Relaxed structures from a DFT study of C2 adsorbed on Al/Rh-terminated RhAl(110)

They can include metastable forms and reference structures, such as a clean host or a free molecule. Learned potentials proposed many of the starting structures, and made any amorphous part.

A slab (Al32C2Rh32), relaxed in rev-vdW-DF2 with the first 32 atoms held:
66
Lattice="10.3569 0 0 -3.4523 9.7646 0 0 0 20" pbc="T T F"
Rh 0.863 1.221 6
Al 3.452 1.221 6
Rh 6.042 1.221 6
Al 8.631 1.221 6
Al 0 3.662 6
Rh 2.589 3.662 6
Al 5.178 3.662 6
Rh 7.768 3.662 6
Rh -0.863 6.103 6
Al 1.726 6.103 6
Rh 4.315 6.103 6
Al 6.905 6.103 6
Al -1.726 8.544 6
Rh 0.863 8.544 6
Al 3.452 8.544 6
Rh 6.042 8.544 6
Al 0 0 8.114
Rh 2.589 0 8.114
Al 5.178 0 8.114
Rh 7.768 0 8.114
Rh -0.863 2.441 8.114
Al 1.726 2.441 8.114
Rh 4.315 2.441 8.114
Al 6.905 2.441 8.114
Al -1.726 4.882 8.114
Rh 0.863 4.882 8.114
Al 3.452 4.882 8.114
Rh 6.042 4.882 8.114
Rh -2.589 7.324 8.114
Al 0 7.324 8.114
Rh 2.589 7.324 8.114
Al 5.179 7.324 8.114
Rh 0.863 1.221 10.187
Rh 6.041 1.221 10.21
Rh 2.608 3.649 10.205
Al 0.006 3.668 10.239
Rh 7.766 3.659 10.187
Rh -0.863 6.103 10.186
Al 1.722 6.096 10.239
Rh 4.315 6.103 10.187
Al 6.908 6.11 10.239
Al -1.732 8.538 10.239
Rh 0.865 8.546 10.187
Rh 6.023 8.557 10.205
Al 3.449 1.226 10.255
Al 8.634 1.216 10.255
Al 5.172 3.663 10.255
Al 3.458 8.543 10.255
Rh -0.842 2.453 12.242
Rh 0.862 4.883 12.249
Rh 6.045 4.906 12.242
Rh -2.588 7.323 12.249
Rh 2.585 7.3 12.242
Rh -0.884 9.753 12.242
Rh 4.245 2.491 12.336
Rh 4.384 9.716 12.335
Al 1.702 2.453 12.446
Al 6.981 2.549 12.367
Al 3.433 4.901 12.446
Al 5.197 7.305 12.447
Al 1.65 9.656 12.367
Al -3.429 9.753 12.447
Al -1.707 4.909 12.461
Al -0.019 7.297 12.461
C 6.57 0.847 13.633
C 5.512 1.595 13.634

A slab (Al32C2Rh32), relaxed in rev-vdW-DF2 with the first 32 atoms held:
66
Lattice="10.3569 0 0 -3.4523 9.7646 0 0 0 20" pbc="T T F"
Rh 0.863 1.221 6
Al 3.452 1.221 6
Rh 6.042 1.221 6
Al 8.631 1.221 6
Al 0 3.662 6
Rh 2.589 3.662 6
Al 5.178 3.662 6
Rh 7.768 3.662 6
Rh -0.863 6.103 6
Al 1.726 6.103 6
Rh 4.315 6.103 6
Al 6.905 6.103 6
Al -1.726 8.544 6
Rh 0.863 8.544 6
Al 3.452 8.544 6
Rh 6.042 8.544 6
Al 0 0 8.114
Rh 2.589 0 8.114
Al 5.178 0 8.114
Rh 7.768 0 8.114
Rh -0.863 2.441 8.114
Al 1.726 2.441 8.114
Rh 4.315 2.441 8.114
Al 6.905 2.441 8.114
Al -1.726 4.882 8.114
Rh 0.863 4.882 8.114
Al 3.452 4.882 8.114
Rh 6.042 4.882 8.114
Rh -2.589 7.324 8.114
Al 0 7.324 8.114
Rh 2.589 7.324 8.114
Al 5.179 7.324 8.114
Rh 0.871 1.217 10.182
Al 3.452 1.22 10.245
Rh 6.031 1.223 10.182
Al 8.63 1.22 10.234
Rh 2.594 3.653 10.182
Al 5.177 3.66 10.225
Rh 7.769 3.663 10.199
Rh -0.865 6.098 10.199
Al 1.726 6.102 10.234
Rh 4.316 6.105 10.2
Al 6.905 6.103 10.234
Al -1.726 8.545 10.224
Rh 6.037 8.541 10.199
Rh 0.857 8.551 10.181
Al -0.003 3.663 10.252
Al 3.454 8.542 10.252
Rh 7.753 0.022 12.246
Rh -0.849 2.421 12.246
Rh 4.332 2.465 12.241
Rh 0.889 4.875 12.246
Rh 2.565 7.331 12.246
Rh -0.88 9.74 12.241
Rh 6.065 4.917 12.258
Rh 7.745 7.29 12.257
Al 5.172 0.005 12.401
Al 1.732 2.436 12.401
Al 6.932 2.467 12.429
Al 3.467 4.917 12.428
Al -0.014 7.288 12.428
Al 6.876 9.74 12.428
Al -1.582 4.783 12.761
Al 5.036 7.426 12.761
C 7.441 5.725 13.869
C 6.369 6.482 13.869
